Relaxed crystal structures

Mn2(OH)F3 (Pm), relaxed in r2SCAN+U+rVV10:
{"group": "Pm", "cell": {"a": 4.678, "b": 3.275, "c": 5.147, "beta": 90.27}, "sites": [["Mn", "1a", 0, 0, 0], ["Mn", "1b", 0.4857, 0.5, 0.4852], ["O", "1a", 0.2315, 0, 0.3535], ["F", "1a", 0.7414, 0, 0.6513], ["F", "1b", 0.7529, 0.5, 0.1533], ["F", "1b", 0.2205, 0.5, 0.8274], ["H", "1a", 0.0675, 0, 0.4694]]}

Mn(OH)F2 (Imm2), relaxed in r2SCAN+U+rVV10:
{"group": "Imm2", "cell": {"a": 2.93, "b": 4.108, "c": 8.198}, "sites": [["Mn", "2a", 0, 0, 0], ["F", "2b", 0, 0.5, 0.9516], ["O", "2b", 0, 0.5, 0.6434], ["F", "2b", 0, 0.5, 0.3449], ["H", "2b", 0, 0.5, 0.7655]]}

MnF2·H2O (Amm2), relaxed in r2SCAN+U+rVV10:
{"group": "Amm2", "cell": {"a": 3.348, "b": 4.072, "c": 8.839}, "sites": [["Mn", "2a", 0, 0, 0], ["F", "2a", 0, 0, 0.5018], ["O", "2b", 0.5, 0, 0.1681], ["F", "2b", 0.5, 0, 0.8447], ["H", "4e", 0.5, 0.1943, 0.2357]]}

MnF2·H2O (Amm2), relaxed in r2SCAN+U:
{"group": "Amm2", "cell": {"a": 3.371, "b": 4.073, "c": 8.924}, "sites": [["Mn", "2a", 0, 0, 0], ["F", "2a", 0, 0, 0.5041], ["O", "2b", 0.5, 0, 0.1681], ["F", "2b", 0.5, 0, 0.8466], ["H", "4e", 0.5, 0.1936, 0.2351]]}
